Relaxed point defects in AlNbSb4Cs4 (I222)

Each is one defect in a periodic cell, named by the atoms that it adds and removes. Nearby atoms may have rearranged, and its site needn't be the most stable one. Unless it was free, the lattice is the bulk crystal's, which may come from another functional.

One interstitial H atom (Al5Cs20HNb5Sb20, charge +1), loosely relaxed in r2SCAN+rVV10:
51
Lattice="-4.1169 7.6919 10.194 4.1169 7.6919 -10.194 -12.3506 7.6919 -3.398" pbc="T T T"
Cs -5.381 12.977 -11.955
Nb -8.224 15.316 -10.151
Sb -9.682 16.886 -8.583
Sb -2.694 9.222 -8.504
Cs 1.139 9.917 -8.536
Cs -2.848 13.107 -8.457
Sb -6.782 13.829 -8.516
Al -8.198 15.43 -6.793
Cs -11.091 17.697 -5.157
Cs 1.209 5.374 -5.068
Sb -2.659 6.177 -5.128
Sb -5.58 9.214 -5.132
Cs -9.459 10.002 -5.102
Cs -1.32 10 -5.067
Cs -5.365 13.096 -5.132
Sb -9.686 13.892 -5.135
Sb -1.481 13.885 -5.056
Sb -6.74 16.931 -5.099
Al -4.127 7.688 -3.405
Nb -8.226 15.401 -3.43
H -9.363 8.276 -1.882
Sb -9.735 16.868 -1.755
Cs -1.271 5.425 -1.745
Sb -5.651 6.223 -1.688
Sb -10.823 9.24 -1.724
Sb -2.64 9.179 -1.681
Cs -6.84 10.078 -1.737
Cs -11.106 13.149 -1.706
Cs -2.856 13.078 -1.661
Sb -6.747 13.912 -1.749
Cs -5.41 17.732 -1.687
Nb -4.135 7.682 0
Al -8.247 15.381 -0.023
Cs -5.393 13.111 1.642
Cs -11.088 17.63 1.645
Sb -2.697 6.12 1.678
Sb -5.566 9.22 1.694
Cs -1.297 9.959 1.725
Cs -13.62 13.11 1.66
Sb -9.708 13.855 1.685
Sb -1.426 13.854 1.718
Cs -9.44 10.008 1.751
Al -4.119 7.679 3.4
Nb -8.248 15.377 3.38
Sb -2.655 9.197 5.119
Cs -6.944 9.998 5.081
Cs -11.075 13.122 5.116
Sb -14.971 13.894 5.077
Nb -4.128 7.707 6.807
Sb -5.586 9.237 8.51
Al -4.122 7.679 10.141

One interstitial H atom (Al5Cs20HNb5Sb20, charge -1), loosely relaxed in r2SCAN+rVV10:
51
Lattice="-4.1169 7.6919 10.194 4.1169 7.6919 -10.194 -12.3506 7.6919 -3.398" pbc="T T T"
Cs -5.502 13.151 -11.959
Nb -8.218 15.232 -9.878
H -9.047 13.673 -9.609
Cs 1.468 9.872 -8.523
Cs -2.784 13.028 -8.543
Sb -2.587 9.163 -8.437
Sb -6.44 14 -8.28
Sb -9.704 16.864 -8.329
Nb -4.155 7.706 -6.793
Al -8.177 15.352 -6.657
Sb -1.444 13.855 -5.205
Sb -2.742 6.127 -5.133
Sb -5.628 9.234 -5.127
Cs -1.225 9.976 -5.082
Cs 1.1 5.388 -4.984
Cs -9.603 9.941 -5.045
Sb -9.681 13.834 -4.989
Sb -6.758 16.913 -4.951
Cs -11.076 17.696 -5.021
Cs -5.272 13.086 -4.944
Al -4.151 7.715 -3.435
Nb -8.226 15.37 -3.31
Cs -1.286 5.42 -1.773
Cs -7.097 9.96 -1.761
Sb -5.643 6.21 -1.739
Sb -11.032 9.064 -1.671
Sb -2.652 9.221 -1.743
Cs -2.748 13.139 -1.668
Cs -11.072 13.014 -1.639
Sb -6.747 13.856 -1.627
Sb -9.695 16.904 -1.648
Cs -5.344 17.713 -1.594
Nb -4.137 7.705 -0.075
Al -8.224 15.389 0.052
Cs -13.647 13.067 1.549
Sb -2.672 6.158 1.58
Sb -5.595 9.23 1.591
Sb -1.322 13.884 1.634
Cs -1.265 9.997 1.653
Cs -9.568 10.071 1.725
Cs -5.26 13.124 1.693
Sb -9.787 13.94 1.731
Cs -11.098 17.825 1.687
Al -4.104 7.714 3.296
Cs -7.014 9.933 4.944
Sb -15.015 13.883 4.912
Sb -2.593 9.225 4.982
Cs -11.147 13.107 5.114
Nb -4.102 7.719 6.636
Sb -5.577 9.239 8.294
Al -4.146 7.696 10.019

One interstitial H atom (Al5Cs20HNb5Sb20, atomic moments summing to 1 μB), loosely relaxed in r2SCAN+rVV10:
51
Lattice="-4.1169 7.6919 10.194 4.1169 7.6919 -10.194 -12.3506 7.6919 -3.398" pbc="T T T"
Cs -5.487 13.004 -11.958
Nb -8.231 15.334 -10.023
Sb -2.662 9.218 -8.489
Cs 1.235 9.876 -8.542
Cs -2.884 13.116 -8.493
Sb -9.698 16.921 -8.461
Sb -6.76 13.806 -8.429
Al -8.198 15.408 -6.744
Cs 1.284 5.399 -5.071
Sb -2.646 6.18 -5.134
Sb -5.604 9.207 -5.138
Cs -9.514 9.984 -5.131
Cs -1.286 10.005 -5.072
Cs -5.349 13.108 -5.058
Sb -9.687 13.87 -5.074
Sb -1.491 13.886 -5.117
Cs -11.086 17.705 -5.097
Sb -6.748 16.925 -5.04
Al -4.135 7.688 -3.419
Nb -8.235 15.395 -3.382
Cs -1.239 5.43 -1.766
H -9.385 8.293 -1.836
Cs -6.889 10.082 -1.754
Sb -5.685 6.239 -1.708
Sb -10.898 9.186 -1.742
Sb -2.645 9.189 -1.704
Cs -11.112 13.107 -1.677
Cs -2.797 13.117 -1.67
Sb -6.721 13.924 -1.712
Sb -9.76 16.86 -1.715
Cs -5.368 17.727 -1.655
Al 0.001 15.329 -0.114
Nb -4.14 7.682 -0.028
Al -8.245 15.384 -0.002
Sb -2.698 6.113 1.637
Cs -13.63 13.108 1.611
Sb -5.589 9.216 1.654
Cs -9.5 9.957 1.745
Cs -1.304 10.009 1.68
Cs -5.328 13.129 1.668
Sb -9.716 13.85 1.699
Sb -1.368 13.904 1.712
Cs -11.1 17.653 1.658
Al -4.117 7.684 3.358
Nb -8.246 15.379 3.38
Sb -2.622 9.206 5.043
Cs -6.956 9.986 5.044
Sb -14.977 13.88 4.986
Cs -11.122 13.112 5.106
Nb -4.106 7.71 6.718
Sb -5.542 9.228 8.445
